Relaxed structures: In0.25Ga0.75As0.3125P0.6875/In0.375Al0.5Ga0.125As0.25P0.75 on GaAs(001)

Each layer is strained to the substrate's lattice, and an alloy is one quasirandom cell.

Bulk In0.375Al0.5Ga0.125As0.25P0.75, strained in its (001) plane (8 Al, 4 As, 2 Ga, 6 In and 12 P atoms), relaxed in r2SCAN+rVV10:
32
Lattice="7.9917 0 0 0 7.9917 0 0 0 11.3461" pbc="T T T"
In 4.015 4.001 0.582
Ga 7.973 4.005 0.588
Al 3.985 7.983 0.641
In 0.023 7.975 0.657
P 5.882 0.009 2.003
P 6.089 3.984 2.015
As 1.91 4.08 2.112
P 2.125 7.898 2.091
In 5.938 6.006 3.522
In 2.021 1.936 3.593
In 5.974 1.98 3.557
Al 2.063 6.053 3.559
As 0.09 6.13 4.976
P 7.981 1.872 5.068
P 3.91 6.005 5.069
P 4.007 1.988 5.158
In 0.015 3.982 6.43
Al 3.978 4.01 6.39
Al 0.001 0.025 6.503
Al 3.985 7.98 6.472
P 1.987 0.006 7.836
P 5.996 7.983 7.818
As 2.116 3.995 7.932
As 5.878 4.008 7.902
Al 2.01 1.938 9.236
Ga 5.972 1.934 9.227
Al 2.006 6.057 9.23
Al 5.979 6.061 9.228
P 0.002 2.064 10.536
P 7.986 5.921 10.514
P 3.995 6.126 10.536
P 3.984 1.868 10.557

A superlattice of the two layers (10 Al, 12 As, 20 Ga, 18 In and 36 P atoms), relaxed in r2SCAN:
96
Lattice="7.9917 0 0 0 7.9917 0 0 0 33.7546" pbc="T T T"
Ga 3.887 7.979 0.701
In 0.087 0.024 0.771
Ga 0.061 3.982 0.759
Ga 3.932 4.006 0.753
P 5.991 4.016 1.949
As 5.87 7.974 2.062
P 2.002 3.987 2.184
P 2.105 0.009 2.266
In 5.972 2.074 3.539
Ga 2.022 5.976 3.536
Ga 2.029 2.015 3.573
In 5.975 5.918 3.576
P 0.086 2.01 4.949
P 0.113 5.979 4.931
P 3.914 2.023 4.998
P 3.883 5.968 4.981
Ga 0.007 7.976 6.227
Ga 0.054 4.008 6.269
Ga 3.944 4.003 6.295
Ga 3.986 7.984 6.259
P 5.989 4.076 7.509
P 6.002 7.908 7.53
P 2.003 3.99 7.638
As 1.983 0.013 7.672
Ga 5.974 5.976 8.916
In 6.011 2.01 8.978
Ga 1.969 2.074 9.012
Ga 2.004 5.927 8.973
As 7.987 5.881 10.314
P 0.1 2.12 10.399
As 3.983 5.982 10.396
As 3.888 1.998 10.482
In 0.098 0.021 11.76
Ga 0.043 3.975 11.838
Ga 3.887 7.969 11.849
Ga 3.966 4.005 11.854
As 5.925 0.011 13.134
P 5.999 3.973 13.074
P 2.013 4.004 13.24
P 2.053 7.974 13.344
Ga 2.015 2.021 14.616
In 6 5.933 14.638
Ga 2.01 5.957 14.631
In 5.99 2.046 14.689
P 0.111 5.883 16.034
P 3.901 6.052 16.032
P 3.872 1.922 16.06
P 0.133 2.092 16.059
Al 3.942 7.973 17.405
Ga 0.055 4.002 17.458
In 3.974 3.996 17.481
In 0.071 7.969 17.464
P 5.877 0.006 18.737
P 6.11 3.979 18.814
P 2.142 7.889 18.925
As 1.915 4.079 19.031
In 5.978 1.96 20.332
In 5.944 6.019 20.297
In 2.03 1.91 20.436
Al 2.073 6.069 20.409
As 0.078 6.141 21.776
P 7.969 1.865 21.865
P 3.936 6.011 21.875
P 4.032 1.982 21.959
In 0.011 3.983 23.214
Al 3.989 4.009 23.181
Al 7.989 0.029 23.296
Al 3.998 7.982 23.265
P 1.99 0.008 24.604
P 6 7.985 24.595
As 2.119 3.995 24.711
As 5.88 4.008 24.692
Al 2.012 1.931 26.005
Ga 5.973 1.925 25.995
Al 2.008 6.067 25.998
Al 5.98 6.072 25.994
P 3.989 1.846 27.315
P 7.99 2.055 27.293
P 7.982 5.937 27.267
P 4.001 6.156 27.292
In 4.028 4.005 28.617
Ga 7.952 4.01 28.655
In 0.008 7.977 28.775
Al 3.992 7.986 28.781
P 6.069 3.993 30.072
As 1.923 4.094 30.104
P 5.89 0.016 30.163
P 2.105 7.908 30.208
In 2.01 2.007 31.623
Al 2.054 6.005 31.599
In 5.925 5.97 31.636
In 5.965 2.035 31.668
As 0.116 5.914 33.034
P 0.018 2.095 33.129
P 3.86 5.97 33.126
P 3.955 2.018 33.21
